Relaxed structures: Lu2ZnO4

In Lu2ZnO4, one Lu atom in 8 (site 2 of 2) was replaced by Mg, Zr or Er. All runs used one cell of 28 atoms, in which the atoms and the lattice relaxed.

Lu2ZnO4 (C2/m), relaxed in PBEsol:
{"group": "C2/m", "cell": {"a": 13.131, "b": 3.438, "c": 9.594, "beta": 121.9}, "sites": [["Lu", "4i", 0.1123, 0, 0.4523], ["Lu", "4i", 0.1574, 0.5, 0.8134], ["O", "4i", 0.0422, 0.5, 0.2788], ["O", "4i", 0.0823, 0, 0.6539], ["O", "4i", 0.2004, 0.5, 0.0644], ["O", "4i", 0.2457, 0.5, 0.6298], ["Zn", "4i", 0.1502, 0.5, 0.2104]]}

Mg substituting for Lu (site 2 of 2) in Lu2ZnO4 (C2/m), 1 in 8, spin-polarized, relaxed in PBEsol:
28
Lattice="6.5934 -1.6943 0.0735 -0.008 -6.8092 -0.0316 -1.3064 1.6633 -8.0511" pbc="T T T"
O 0.873 -0.207 -7.578
O 1.065 -3.495 -7.474
Mg 2.453 -5.054 -6.564
Lu 2.191 -1.701 -6.525
Zn -0.393 -3.507 -6.38
Zn -0.433 0.078 -6.339
O 4.43 -5.078 -5.811
O 4.347 -1.689 -5.772
O 2.326 0.109 -5.326
O 2.352 -3.468 -5.249
O -0.041 -5.13 -5.003
O 0.11 -1.708 -5.036
Lu 4.326 -6.783 -4.415
Lu 4.393 -3.407 -4.394
Lu 0.901 0.01 -3.657
Lu 0.886 -3.429 -3.637
O 5.178 -5.11 -2.905
O 5.192 -1.719 -2.901
O 2.891 -6.818 -2.814
O 2.915 -3.424 -2.796
O 0.909 -5.126 -2.19
O 0.915 -1.715 -2.231
Zn 5.714 -6.853 -1.611
Zn 5.731 -3.406 -1.635
Lu 3.077 -5.139 -1.46
Lu 3.057 -1.712 -1.454
O 4.257 -6.86 -0.479
O 4.284 -3.419 -0.49

Zr substituting for Lu (site 2 of 2) in Lu2ZnO4 (C2/m), 1 in 8, spin-polarized, relaxed in PBEsol:
28
Lattice="6.5115 -1.7343 0.1113 0.0034 -6.9235 0.0134 -1.3253 1.7473 -8.0525" pbc="T T T"
O 0.99 -3.551 -7.486
O 1.019 0.118 -7.475
Zn -0.732 0.093 -6.817
Zr 2.155 -5.178 -6.467
Zn -0.501 -3.485 -6.404
Lu 2.089 -1.719 -6.441
O 4.235 -5.174 -5.772
O 4.22 -1.736 -5.668
O 2.335 -3.541 -5.241
O 2.302 0.106 -5.243
O 0.096 -5.133 -5.123
O 0.11 -1.793 -5.054
Lu 4.328 -6.911 -4.31
Lu 4.377 -3.456 -4.284
Lu 0.852 -3.461 -3.606
Lu 0.819 0.002 -3.624
O 5.101 -5.272 -2.891
O 5.106 -1.635 -2.903
O 2.876 -3.453 -2.751
O 2.852 -6.93 -2.729
O 0.925 -5.188 -2.21
O 0.902 -1.727 -2.232
Zn 5.667 -6.913 -1.554
Lu 3.065 -5.184 -1.483
Lu 3.08 -1.734 -1.491
Zn 5.947 -3.514 -0.978
O 4.176 -3.467 -0.414
O 4.265 -6.912 -0.335

Er substituting for Lu (site 2 of 2) in Lu2ZnO4 (C2/m), 1 in 8, spin-polarized, relaxed in PBEsol:
28
Lattice="6.5659 -1.723 0.1226 0 -6.8919 -0.0002 -1.3517 1.7228 -8.1939" pbc="T T T"
O 0.937 -3.42 -7.627
O 0.943 -0.026 -7.631
Er 2.15 -5.169 -6.603
Lu 2.186 -1.724 -6.61
Zn -0.47 -0.018 -6.455
Zn -0.474 -3.429 -6.445
O 4.32 -5.168 -5.786
O 4.323 -1.724 -5.811
O 2.33 -3.426 -5.288
O 2.331 -0.02 -5.292
O 0.058 -5.169 -5.137
O 0.053 -1.722 -5.139
Lu 4.332 -6.895 -4.395
Lu 4.33 -3.443 -4.389
Lu 0.884 -3.444 -3.673
Lu 0.884 -0.002 -3.676
O 5.159 -5.167 -2.924
O 5.155 -1.725 -2.93
O 2.883 -6.89 -2.777
O 2.885 -3.448 -2.771
O 0.899 -5.17 -2.266
O 0.902 -1.722 -2.265
Zn 5.686 -6.888 -1.629
Zn 5.694 -3.45 -1.617
Lu 3.038 -5.168 -1.471
Lu 3.044 -1.724 -1.474
O 4.262 -6.891 -0.47
O 4.275 -3.447 -0.452
